Relaxed structures from a DFT study of Ge on Rh's site at the 1/2⟨110⟩ 60° dislocation in Rh (Fm-3m)

They can include metastable forms and reference structures, such as a clean host or a free molecule. Learned potentials proposed many of the starting structures, and made any amorphous part.

The defect in the dipole's cell (GeRh629), relaxed in PBEsol with the first 423 atoms held:
630
Lattice="40.6923 0 -0.6684 1.2043 26.2167 0.6924 0 0 8.0214" pbc="T T T"
Rh 39.639 9.877 -0.299
Rh 22.783 5.244 -0.15
Rh 38.204 7.618 -0.202
Rh 35.098 9.699 -0.171
Rh 36.579 11.949 -0.233
Rh 33.828 0.95 -0.06
Rh 35.337 3.162 -0.056
Rh 27.461 5.187 -0.125
Rh 32.133 5.243 -0.098
Rh 36.815 5.379 -0.078
Rh 24.398 7.395 -0.107
Rh 29.011 7.377 -0.102
Rh 19.806 7.525 -0.113
Rh 33.62 7.463 -0.122
Rh 25.966 9.565 -0.075
Rh 30.534 9.587 -0.102
Rh 21.406 9.667 -0.066
Rh 32.038 11.811 -0.119
Rh 38.6 1.124 0.007
Rh 40.088 3.338 0.003
Rh 2.021 7.829 0.24
Rh 0.868 5.543 0.703
Rh 36.815 22.917 0.705
Rh 38.303 25.131 0.701
Rh 2.701 1.299 0.774
Rh 40.088 20.876 0.786
Rh 41.566 23.092 0.764
Rh 7.524 1.367 0.937
Rh 4.237 3.482 0.891
Rh 40.325 14.306 0.942
Rh 38.699 18.637 0.91
Rh 12.33 1.321 1.006
Rh 9.119 3.534 1.036
Rh 40.47 7.722 1.049
Rh 38.845 12.043 1.031
Rh 37.264 16.377 1.008
Rh 13.991 3.427 1.091
Rh 5.761 5.64 1.101
Rh 37.373 9.78 1.11
Rh 35.793 14.118 1.095
Rh 25.124 5.201 1.198
Rh 29.797 5.202 1.227
Rh 20.435 5.313 1.179
Rh 34.471 5.305 1.249
Rh 15.682 5.508 1.171
Rh 10.679 5.668 1.161
Rh 22.096 7.448 1.227
Rh 26.704 7.371 1.234
Rh 31.317 7.41 1.23
Rh 35.918 7.533 1.186
Rh 17.535 7.624 1.223
Rh 13.092 7.872 1.235
Rh 32.817 9.634 1.207
Rh 34.31 11.87 1.167
Rh 36.211 1.033 1.312
Rh 32.972 3.09 1.255
Rh 37.709 3.246 1.306
Rh 39.172 5.462 1.281
Rh 8.712 7.89 1.279
Rh 23.683 9.601 1.267
Rh 28.251 9.561 1.252
Rh 19.139 9.757 1.275
Rh 14.644 9.988 1.295
Rh 10.167 10.113 1.344
Rh 16.198 12.118 1.341
Rh 4.257 7.856 1.431
Rh 5.706 10.07 1.444
Rh 7.198 12.293 1.428
Rh 11.697 12.292 1.371
Rh 13.247 14.443 1.402
Rh 8.709 14.504 1.432
Rh 14.805 16.59 1.442
Rh 2.382 25.305 1.436
Rh 2.685 12.212 1.54
Rh 4.172 14.444 1.496
Rh 1.112 16.556 1.548
Rh 5.676 16.668 1.478
Rh 10.244 16.691 1.451
Rh 2.59 18.792 1.498
Rh 7.199 18.879 1.478
Rh 11.812 18.861 1.483
Rh 4.077 21.012 1.474
Rh 13.427 21.012 1.526
Rh 8.749 21.069 1.501
Rh 5.6 23.218 1.488
Rh 7.151 25.407 1.544
Rh 1.209 9.975 1.613
Rh 15.054 23.141 1.586
Rh 10.326 23.24 1.551
Rh 11.919 25.398 1.622
Rh 35.906 25.035 1.999
Rh 0.304 1.219 2.051
Rh 1.797 3.434 2.077
Rh 37.731 20.793 2.1
Rh 39.194 23.009 2.075
Rh 40.692 25.222 2.07
Rh 5.11 1.342 2.204
Rh 40.986 18.722 2.196
Rh 9.931 1.367 2.315
Rh 6.673 3.512 2.323
Rh 3.327 5.594 2.303
Rh 41.111 12.137 2.288
Rh 39.531 16.474 2.272
Rh 36.434 18.532 2.334
Rh 14.732 1.227 2.363
Rh 16.392 3.313 2.441
Rh 11.568 3.517 2.406
Rh 39.639 9.877 2.374
Rh 36.579 11.949 2.441
Rh 38.059 14.212 2.351
Rh 22.783 5.244 2.524
Rh 27.461 5.187 2.549
Rh 18.073 5.403 2.511
Rh 13.223 5.612 2.504
Rh 8.193 5.663 2.482
Rh 38.204 7.618 2.472
Rh 35.098 9.699 2.502
Rh 33.828 0.95 2.613
Rh 35.337 3.162 2.617
Rh 32.133 5.243 2.576
Rh 36.815 5.379 2.596
Rh 24.398 7.395 2.567
Rh 29.011 7.377 2.572
Rh 19.806 7.525 2.561
Rh 33.62 7.463 2.552
Rh 15.296 7.746 2.563
Rh 10.905 7.923 2.589
Rh 25.966 9.565 2.599
Rh 30.534 9.587 2.572
Rh 21.406 9.667 2.608
Rh 16.886 9.868 2.619
Rh 32.038 11.811 2.554
Rh 38.6 1.124 2.681
Rh 40.088 3.338 2.677
Rh 6.492 7.859 2.666
Rh 7.936 10.096 2.723
Rh 12.404 10.082 2.652
Rh 18.446 12.002 2.666
Rh 13.949 12.223 2.691
Rh 9.446 12.31 2.731
Rh 15.511 14.36 2.73
Rh 4.946 12.263 2.812
Rh 6.442 14.485 2.795
Rh 10.978 14.492 2.751
Rh 3.393 16.621 2.843
Rh 7.96 16.694 2.798
Rh 12.528 16.655 2.783
Rh 4.893 18.845 2.82
Rh 14.114 18.809 2.823
Rh 9.506 18.885 2.816
Rh 1.739 20.95 2.801
Rh 6.413 21.054 2.822
Rh 3.238 23.165 2.794
Rh 4.764 25.371 2.82
Rh 2.021 7.829 2.913
Rh 3.464 10.04 2.855
Rh 1.901 14.385 2.884
Rh 11.086 21.055 2.852
Rh 7.963 23.243 2.859
Rh 12.687 23.206 2.908
Rh 9.538 25.418 2.928
Rh 14.3 25.339 2.979
Rh 2.701 1.299 3.447
Rh 0.868 5.543 3.376
Rh 36.815 22.917 3.379
Rh 41.566 23.092 3.438
Rh 38.303 25.131 3.375
Rh 40.088 20.876 3.459
Rh 7.524 1.367 3.611
Rh 4.237 3.482 3.565
Rh 40.325 14.306 3.616
Rh 38.699 18.637 3.584
Rh 12.33 1.321 3.679
Rh 9.119 3.534 3.71
Rh 40.47 7.722 3.722
Rh 38.845 12.043 3.705
Rh 37.264 16.377 3.682
Rh 13.991 3.427 3.765
Rh 15.682 5.508 3.845
Rh 5.761 5.64 3.775
Rh 10.679 5.668 3.835
Rh 37.373 9.78 3.784
Rh 34.31 11.87 3.84
Rh 35.793 14.118 3.769
Rh 32.972 3.09 3.929
Rh 25.124 5.201 3.871
Rh 29.797 5.202 3.901
Rh 20.435 5.313 3.852
Rh 34.471 5.305 3.923
Rh 22.096 7.448 3.901
Rh 26.704 7.371 3.908
Rh 31.317 7.41 3.904
Rh 35.918 7.533 3.86
Rh 17.535 7.624 3.897
Rh 13.092 7.872 3.909
Rh 23.683 9.601 3.941
Rh 28.251 9.561 3.926
Rh 32.817 9.634 3.881
Rh 19.139 9.757 3.949
Rh 36.211 1.033 3.985
Rh 37.709 3.246 3.98
Rh 39.172 5.462 3.955
Rh 8.712 7.89 3.953
Rh 14.644 9.988 3.969
Rh 10.167 10.113 4.018
Rh 16.198 12.118 4.015
Rh 11.697 12.292 4.044
Rh 4.257 7.856 4.105
Rh 5.706 10.07 4.117
Rh 7.198 12.293 4.102
Rh 13.247 14.443 4.076
Rh 8.709 14.504 4.106
Rh 14.805 16.59 4.116
Rh 10.244 16.691 4.125
Rh 4.077 21.012 4.148
Rh 2.382 25.305 4.11
Rh 2.685 12.212 4.213
Rh 4.172 14.444 4.17
Rh 1.112 16.556 4.222
Rh 5.676 16.668 4.152
Rh 2.59 18.792 4.172
Rh 7.199 18.879 4.152
Rh 11.812 18.861 4.156
Rh 13.427 21.012 4.2
Rh 8.749 21.069 4.175
Rh 5.6 23.218 4.161
Rh 10.326 23.24 4.225
Rh 7.151 25.407 4.217
Rh 1.209 9.975 4.286
Rh 15.054 23.141 4.26
Rh 11.919 25.398 4.295
Rh 0.304 1.219 4.725
Rh 39.194 23.009 4.749
Rh 35.906 25.035 4.672
Rh 40.692 25.222 4.744
Rh 1.797 3.434 4.751
Rh 37.731 20.793 4.774
Rh 5.11 1.342 4.877
Rh 39.531 16.474 4.946
Rh 40.986 18.722 4.87
Rh 14.732 1.227 5.036
Rh 9.931 1.367 4.989
Rh 6.672 3.512 4.996
Rh 3.327 5.594 4.977
Rh 39.639 9.877 5.048
Rh 41.111 12.137 4.962
Rh 38.059 14.212 5.025
Rh 36.434 18.532 5.008
Rh 16.392 3.313 5.115
Rh 11.568 3.517 5.079
Rh 38.204 7.618 5.146
Rh 36.579 11.949 5.114
Rh 22.783 5.244 5.198
Rh 27.461 5.187 5.223
Rh 32.133 5.243 5.25
Rh 18.073 5.403 5.184
Rh 13.223 5.612 5.177
Rh 8.193 5.663 5.156
Rh 24.398 7.395 5.241
Rh 29.011 7.377 5.246
Rh 19.806 7.525 5.234
Rh 33.62 7.463 5.226
Rh 15.296 7.746 5.237
Rh 30.534 9.587 5.246
Rh 35.098 9.699 5.176
Rh 32.038 11.811 5.228
Rh 33.828 0.95 5.287
Rh 35.337 3.162 5.291
Rh 40.088 3.338 5.35
Rh 36.815 5.379 5.27
Rh 6.492 7.859 5.34
Rh 10.905 7.923 5.263
Rh 25.966 9.565 5.272
Rh 21.406 9.667 5.282
Rh 16.886 9.868 5.293
Rh 12.404 10.082 5.325
Rh 18.446 12.002 5.34
Rh 38.6 1.124 5.354
Rh 7.936 10.096 5.397
Rh 13.949 12.223 5.365
Rh 9.446 12.31 5.404
Rh 15.511 14.36 5.403
Rh 10.978 14.492 5.425
Rh 3.464 10.04 5.529
Rh 4.946 12.263 5.486
Rh 6.442 14.485 5.469
Rh 3.393 16.621 5.517
Rh 7.96 16.694 5.472
Rh 12.528 16.655 5.456
Rh 4.893 18.845 5.494
Rh 14.114 18.809 5.497
Rh 9.506 18.885 5.49
Rh 1.739 20.95 5.475
Rh 6.413 21.054 5.496
Rh 11.086 21.055 5.526
Rh 3.238 23.165 5.468
Rh 7.963 23.243 5.533
Rh 4.764 25.371 5.494
Rh 2.021 7.829 5.587
Rh 1.901 14.385 5.557
Rh 12.687 23.206 5.582
Rh 9.538 25.418 5.602
Rh 14.3 25.339 5.653
Rh 0.868 5.543 6.05
Rh 38.303 25.131 6.049
Rh 2.701 1.299 6.121
Rh 40.088 20.876 6.133
Rh 36.815 22.917 6.052
Rh 41.566 23.092 6.112
Rh 4.237 3.482 6.239
Rh 7.524 1.367 6.284
Rh 40.325 14.306 6.29
Rh 38.699 18.637 6.258
Rh 12.33 1.321 6.353
Rh 13.991 3.427 6.438
Rh 9.119 3.534 6.383
Rh 5.761 5.64 6.449
Rh 40.47 7.722 6.396
Rh 38.845 12.043 6.378
Rh 35.793 14.118 6.442
Rh 37.264 16.377 6.356
Rh 25.124 5.201 6.545
Rh 20.435 5.313 6.526
Rh 15.682 5.508 6.518
Rh 10.679 5.668 6.509
Rh 35.918 7.533 6.533
Rh 37.373 9.78 6.457
Rh 34.31 11.87 6.514
Rh 32.972 3.09 6.603
Rh 29.797 5.202 6.575
Rh 34.471 5.305 6.596
Rh 39.172 5.462 6.629
Rh 22.096 7.448 6.574
Rh 26.704 7.371 6.581
Rh 31.317 7.41 6.577
Rh 17.535 7.624 6.571
Rh 8.712 7.89 6.627
Rh 13.092 7.872 6.583
Rh 23.683 9.601 6.614
Rh 28.251 9.561 6.599
Rh 32.817 9.634 6.554
Rh 19.139 9.757 6.622
Rh 14.644 9.988 6.643
Rh 36.211 1.033 6.659
Rh 37.709 3.246 6.654
Rh 10.167 10.113 6.691
Rh 16.198 12.118 6.689
Rh 11.697 12.292 6.718
Rh 4.257 7.856 6.778
Rh 5.706 10.071 6.791
Rh 7.198 12.293 6.775
Rh 4.172 14.444 6.843
Rh 13.247 14.443 6.75
Rh 8.709 14.504 6.78
Rh 14.805 16.59 6.79
Rh 5.676 16.668 6.826
Rh 10.244 16.691 6.799
Rh 2.59 18.792 6.846
Rh 7.199 18.879 6.826
Rh 11.812 18.861 6.83
Rh 4.077 21.012 6.821
Rh 8.749 21.069 6.848
Rh 5.6 23.218 6.835
Rh 2.382 25.305 6.784
Rh 2.685 12.212 6.887
Rh 1.112 16.556 6.895
Rh 13.427 21.012 6.874
Rh 15.054 23.141 6.934
Rh 10.326 23.24 6.898
Rh 7.151 25.407 6.891
Rh 1.209 9.975 6.96
Rh 11.919 25.398 6.969
Rh 35.906 25.035 7.346
Rh 0.304 1.219 7.398
Rh 1.797 3.434 7.424
Rh 37.731 20.793 7.447
Rh 39.194 23.009 7.422
Rh 40.692 25.222 7.417
Rh 40.986 18.722 7.544
Rh 5.11 1.342 7.551
Rh 41.111 12.137 7.635
Rh 39.531 16.474 7.62
Rh 14.732 1.227 7.71
Rh 9.931 1.367 7.662
Rh 6.672 3.512 7.67
Rh 3.327 5.594 7.651
Rh 38.059 14.212 7.698
Rh 36.434 18.532 7.681
Rh 16.392 3.313 7.788
Rh 11.568 3.517 7.753
Rh 8.193 5.663 7.829
Rh 18.073 5.403 7.858
Rh 13.223 5.612 7.851
Rh 15.296 7.746 7.911
Rh 10.905 7.924 7.936
Rh 6.492 7.859 8.014
Rh 16.886 9.868 7.967
Rh 12.404 10.082 7.999
Rh 18.446 12.002 8.014
Rh 13.949 12.223 8.038
Rh 7.936 10.096 8.07
Rh 9.446 12.31 8.078
Rh 15.511 14.36 8.078
Rh 6.442 14.485 8.143
Rh 10.978 14.492 8.1
Rh 7.96 16.694 8.146
Rh 12.528 16.655 8.131
Rh 1.739 20.95 8.149
Rh 3.238 23.165 8.142
Rh 3.464 10.04 8.202
Rh 4.946 12.263 8.16
Rh 1.901 14.385 8.232
Rh 3.393 16.621 8.191
Rh 4.893 18.845 8.168
Rh 14.114 18.809 8.171
Rh 9.506 18.885 8.164
Rh 6.413 21.054 8.171
Rh 11.086 21.055 8.2
Rh 7.963 23.243 8.207
Rh 4.764 25.371 8.168
Rh 12.687 23.206 8.256
Rh 14.3 25.339 8.327
Rh 9.538 25.418 8.276
Rh 19.524 1.008 -0.28
Rh 29.056 0.846 -0.164
Rh 24.289 0.851 -0.24
Rh 25.884 3.014 -0.172
Rh 21.158 3.114 -0.208
Rh 33.527 14.041 -0.165
Rh 30.607 3.035 -0.111
Rh 27.501 11.751 -0.057
Rh 29.014 13.959 -0.054
Rh 22.964 11.813 -0.028
Rh 24.514 13.966 0.004
Rh 26.045 16.152 0.029
Rh 23.118 18.375 0.128
Rh 27.521 18.357 0.09
Ge 25.544 20.635 0.215
Rh 30.463 20.611 0.283
Rh 22.216 22.826 0.288
Rh 27.098 22.705 0.355
Rh 23.88 24.927 0.379
Rh 31.979 22.772 0.496
Rh 28.703 24.895 0.451
Rh 33.511 24.957 0.605
Rh 35.346 20.712 0.675
Rh 17.13 1.118 1.041
Rh 26.67 0.835 1.128
Rh 21.91 0.915 1.076
Rh 23.524 3.048 1.144
Rh 18.782 3.206 1.116
Rh 34.191 18.426 1.133
Rh 31.449 0.887 1.231
Rh 28.246 3.012 1.193
Rh 31.266 13.99 1.236
Rh 32.748 16.212 1.191
Rh 25.233 11.764 1.297
Rh 29.768 11.77 1.254
Rh 20.701 11.899 1.319
Rh 26.765 13.947 1.317
Rh 28.274 16.154 1.324
Rh 22.263 14.034 1.357
Rh 17.765 14.254 1.383
Rh 23.812 16.176 1.391
Rh 19.326 16.389 1.428
Rh 25.308 18.418 1.418
Rh 29.728 18.389 1.379
Rh 20.918 18.517 1.484
Rh 16.405 18.731 1.488
Rh 22.914 20.624 1.546
Rh 18.125 20.854 1.539
Rh 28.072 20.584 1.59
Rh 19.813 22.946 1.609
Rh 24.613 22.736 1.672
Rh 29.552 22.746 1.74
Rh 26.28 24.879 1.743
Rh 21.479 25.028 1.692
Rh 16.686 25.249 1.659
Rh 32.9 20.662 1.763
Rh 31.108 24.916 1.855
Rh 34.418 22.824 1.975
Rh 24.292 0.855 2.434
Rh 19.522 1.01 2.393
Rh 35.003 16.279 2.436
Rh 29.061 0.85 2.511
Rh 25.885 3.015 2.501
Rh 21.158 3.111 2.468
Rh 33.527 14.041 2.509
Rh 30.61 3.038 2.563
Rh 22.964 11.813 2.646
Rh 27.501 11.752 2.616
Rh 29.014 13.96 2.621
Rh 30.507 16.18 2.602
Rh 31.959 18.393 2.611
Rh 24.514 13.966 2.675
Rh 20.014 14.141 2.708
Rh 26.043 16.15 2.693
Rh 21.57 16.27 2.75
Rh 17.072 16.498 2.774
Rh 23.124 18.373 2.81
Rh 27.501 18.36 2.767
Rh 18.675 18.631 2.824
Rh 25.57 20.604 2.877
Rh 20.494 20.751 2.885
Rh 15.769 20.943 2.872
Rh 17.425 23.052 2.935
Rh 30.477 20.617 2.962
Rh 27.111 22.724 3.03
Rh 22.209 22.822 2.967
Rh 19.077 25.143 3.009
Rh 23.876 24.933 3.06
Rh 28.694 24.89 3.122
Rh 31.985 22.779 3.169
Rh 35.343 20.711 3.35
Rh 33.513 24.959 3.279
Rh 21.915 0.905 3.75
Rh 17.129 1.119 3.715
Rh 26.673 0.835 3.801
Rh 23.523 3.047 3.819
Rh 18.781 3.205 3.789
Rh 34.192 18.426 3.807
Rh 31.447 0.887 3.905
Rh 28.246 3.012 3.867
Rh 29.769 11.769 3.927
Rh 31.266 13.99 3.91
Rh 32.748 16.211 3.865
Rh 25.233 11.764 3.97
Rh 20.7 11.897 3.993
Rh 22.262 14.033 4.03
Rh 26.763 13.956 3.99
Rh 28.275 16.161 3.995
Rh 17.765 14.254 4.056
Rh 23.812 16.17 4.065
Rh 19.326 16.388 4.102
Rh 25.307 18.345 4.121
Rh 29.726 18.393 4.05
Rh 20.917 18.515 4.156
Rh 16.404 18.731 4.162
Rh 22.989 20.639 4.218
Rh 28.039 20.588 4.249
Rh 18.13 20.854 4.212
Rh 24.649 22.721 4.336
Rh 19.808 22.949 4.283
Rh 16.685 25.249 4.333
Rh 32.886 20.661 4.434
Rh 29.547 22.743 4.414
Rh 26.28 24.883 4.419
Rh 21.471 25.03 4.364
Rh 31.105 24.915 4.528
Rh 34.416 22.822 4.649
Rh 24.293 0.853 5.11
Rh 19.523 1.01 5.068
Rh 21.158 3.114 5.138
Rh 35.003 16.279 5.11
Rh 29.059 0.849 5.184
Rh 25.884 3.015 5.176
Rh 30.609 3.038 5.237
Rh 33.527 14.041 5.183
Rh 22.964 11.813 5.319
Rh 27.5 11.756 5.288
Rh 29.013 13.963 5.293
Rh 30.507 16.179 5.276
Rh 31.959 18.39 5.283
Rh 24.513 13.962 5.351
Rh 20.013 14.14 5.381
Rh 26.045 16.14 5.371
Rh 21.568 16.269 5.425
Rh 17.072 16.499 5.447
Rh 27.5 18.364 5.437
Rh 23.122 18.377 5.477
Rh 18.675 18.631 5.497
Rh 20.494 20.751 5.543
Rh 15.771 20.943 5.544
Rh 25.555 20.577 5.615
Rh 30.476 20.614 5.631
Rh 22.216 22.826 5.63
Rh 17.425 23.053 5.61
Rh 27.097 22.717 5.705
Rh 23.876 24.931 5.727
Rh 19.077 25.142 5.684
Rh 31.983 22.776 5.846
Rh 28.69 24.887 5.798
Rh 35.347 20.712 6.022
Rh 33.513 24.958 5.953
Rh 21.909 0.917 6.424
Rh 17.13 1.118 6.389
Rh 26.669 0.833 6.474
Rh 23.524 3.048 6.492
Rh 28.246 3.012 6.54
Rh 18.781 3.206 6.463
Rh 32.748 16.212 6.539
Rh 34.191 18.426 6.481
Rh 31.448 0.886 6.579
Rh 25.233 11.763 6.645
Rh 29.768 11.77 6.601
Rh 31.266 13.99 6.583
Rh 20.7 11.897 6.667
Rh 26.764 13.946 6.665
Rh 22.261 14.031 6.705
Rh 17.765 14.253 6.73
Rh 23.808 16.165 6.74
Rh 28.274 16.159 6.669
Rh 29.728 18.391 6.72
Rh 19.325 16.389 6.775
Rh 25.303 18.322 6.8
Rh 20.917 18.519 6.829
Rh 16.405 18.731 6.836
Rh 22.88 20.623 6.885
Rh 28.048 20.581 6.914
Rh 18.126 20.854 6.886
Rh 24.633 22.708 7.02
Rh 19.814 22.947 6.956
Rh 21.48 25.028 7.036
Rh 16.685 25.249 7.007
Rh 32.898 20.661 7.11
Rh 29.546 22.741 7.088
Rh 26.277 24.876 7.096
Rh 31.106 24.913 7.201
Rh 34.417 22.823 7.323
Rh 35.003 16.279 7.783
Rh 30.506 16.179 7.95
Rh 31.956 18.394 7.959
Rh 20.014 14.142 8.055
Rh 21.566 16.269 8.098
Rh 17.073 16.499 8.122
Rh 18.677 18.633 8.172
Rh 20.499 20.752 8.228
Rh 15.773 20.943 8.218
Rh 17.427 23.053 8.283
Rh 19.078 25.142 8.357
